Relaxed structures: Pnma TiSi(001) on R-3m LaCuO2(01-12)

2 cells of TiSi(001) on 2 of LaCuO2(01-12), with [010] along [20-2-1]; the film is strained by +3.3% and −4.7% in the plane and +0.6% along its normal. The learned potential PET-MAD placed the film on the substrate, for up to three pairs of terminations. DFT then relaxed up to 6 Å on each side of the interface, with the rest of the substrate held and the rest of the film rigid, and the same atoms of each slab alone.

The interface (12 Cu, 12 La, 24 O, 20 Si and 20 Ti atoms), relaxed in r2SCAN+rVV10:
88
Lattice="3.8319 6.0539 0 -3.8319 6.0539 0 0 0 43.2" pbc="T T F"
O 0.004 4.649 7.179
O 0.004 10.703 7.179
La -1.912 5.849 7.663
La 1.919 5.849 7.663
Cu 0.007 2.964 7.754
Cu 0.007 9.018 7.754
O 0.005 1.242 8.258
O 0.005 7.296 8.258
O -1.911 5.857 10.013
O 1.921 5.856 10.013
La 0 1.182 10.657
Cu -1.912 4.185 10.682
Cu 1.92 4.185 10.682
La 0 7.236 10.657
O -1.915 8.562 11.327
O 1.917 8.562 11.327
O 0 1.064 13.091
O 0 7.118 13.091
Cu 0 5.443 13.748
La -1.916 8.47 13.748
La 1.916 8.47 13.748
Cu 0 11.497 13.748
O 0 3.768 14.406
O 0 9.822 14.406
O -1.916 8.33 16.18
O 1.916 8.33 16.18
La 0 3.629 16.837
Cu -1.916 6.656 16.837
Cu 1.916 6.656 16.837
La 0 9.682 16.837
O -1.916 4.981 17.495
O 1.916 4.981 17.495
Cu -0.838 1.451 18.979
O 0.116 9.397 19.151
O -0.146 3.182 19.355
Cu 0.312 7.641 19.436
La -1.959 4.766 19.95
La 1.89 4.461 20.007
O 3.597 6.063 20.068
O 0.113 6.042 20.224
O -1.56 8.733 21.573
La 0.231 1.544 21.768
O -2.152 5.742 22.143
La -0.146 7.009 22.453
O 0.581 4.745 22.829
O 2.031 8.081 22.871
Cu -1.337 9.761 23.231
Cu -2.609 4.611 23.704
Ti 0.569 4.638 24.649
Ti 2.455 7.813 24.649
Si 3.113 5.434 24.693
Si 1.219 2.283 24.769
Si 0.182 6.928 25.717
Si -1.708 3.925 25.805
Ti -0.485 9.338 25.918
Ti -2.429 6.28 26.01
Ti 0.385 2.759 27.205
Si -0.247 5.143 27.248
Ti 2.319 5.786 27.171
Si 1.632 8.15 27.241
Si -1.232 9.672 28.336
Ti -2.483 4.28 28.402
Si -3.161 6.648 28.366
Ti -0.575 7.302 28.398
Ti 0.476 4.759 29.678
Ti 2.388 7.789 29.675
Si 1.135 2.393 29.778
Si 3.051 5.42 29.778
Si -1.74 3.907 30.846
Si 0.176 6.934 30.846
Ti -2.394 6.267 30.933
Ti -0.478 9.294 30.933
Ti 0.369 2.762 32.203
Ti 2.285 5.789 32.203
Si -0.281 5.127 32.253
Si 1.635 8.154 32.253
Ti -2.497 4.276 33.411
Si -3.164 6.644 33.358
Ti -0.582 7.303 33.411
Si -1.248 9.671 33.358
Ti 0.439 4.739 34.643
Ti 2.355 7.766 34.643
Si 1.123 2.381 34.9
Si 3.039 5.408 34.9
Ti -2.2 6.158 35.757
Ti -0.284 9.185 35.757
Si -1.667 3.817 35.873
Si 0.249 6.844 35.873

The strained slab of Pnma TiSi(001) alone (20 Si and 20 Ti atoms), relaxed in r2SCAN+rVV10:
40
Lattice="3.8319 6.0539 0 -3.8319 6.0539 0 0 0 25.6" pbc="T T F"
Si 1.183 2.554 7.192
Si 3.099 5.58 7.192
Ti 0.66 4.901 7.313
Ti 2.576 7.928 7.313
Si -1.739 4.145 8.176
Si 0.177 7.172 8.176
Ti -2.471 6.514 8.458
Ti -0.556 9.541 8.458
Ti 0.346 3.007 9.678
Si -0.313 5.385 9.726
Ti 2.262 6.034 9.678
Si 1.603 8.412 9.726
Si -3.186 6.893 10.85
Si -1.27 9.92 10.849
Ti -2.524 4.523 10.88
Ti -0.608 7.55 10.88
Ti 0.439 5.007 12.167
Ti 2.355 8.034 12.167
Si 1.1 2.641 12.268
Si 3.016 5.668 12.268
Si -1.774 4.154 13.335
Si 0.142 7.181 13.335
Ti -2.429 6.515 13.423
Ti -0.513 9.542 13.423
Ti 0.335 3.01 14.693
Si -0.315 5.375 14.743
Ti 2.251 6.037 14.693
Si 1.6 8.402 14.743
Si -3.199 6.891 15.848
Si -1.283 9.918 15.848
Ti -2.532 4.524 15.901
Ti -0.616 7.551 15.901
Ti 0.404 4.987 17.133
Ti 2.32 8.014 17.133
Si 1.088 2.629 17.39
Si 3.004 5.656 17.39
Ti -2.235 6.406 18.247
Ti -0.319 9.432 18.247
Si -1.702 4.064 18.363
Si 0.214 7.091 18.363
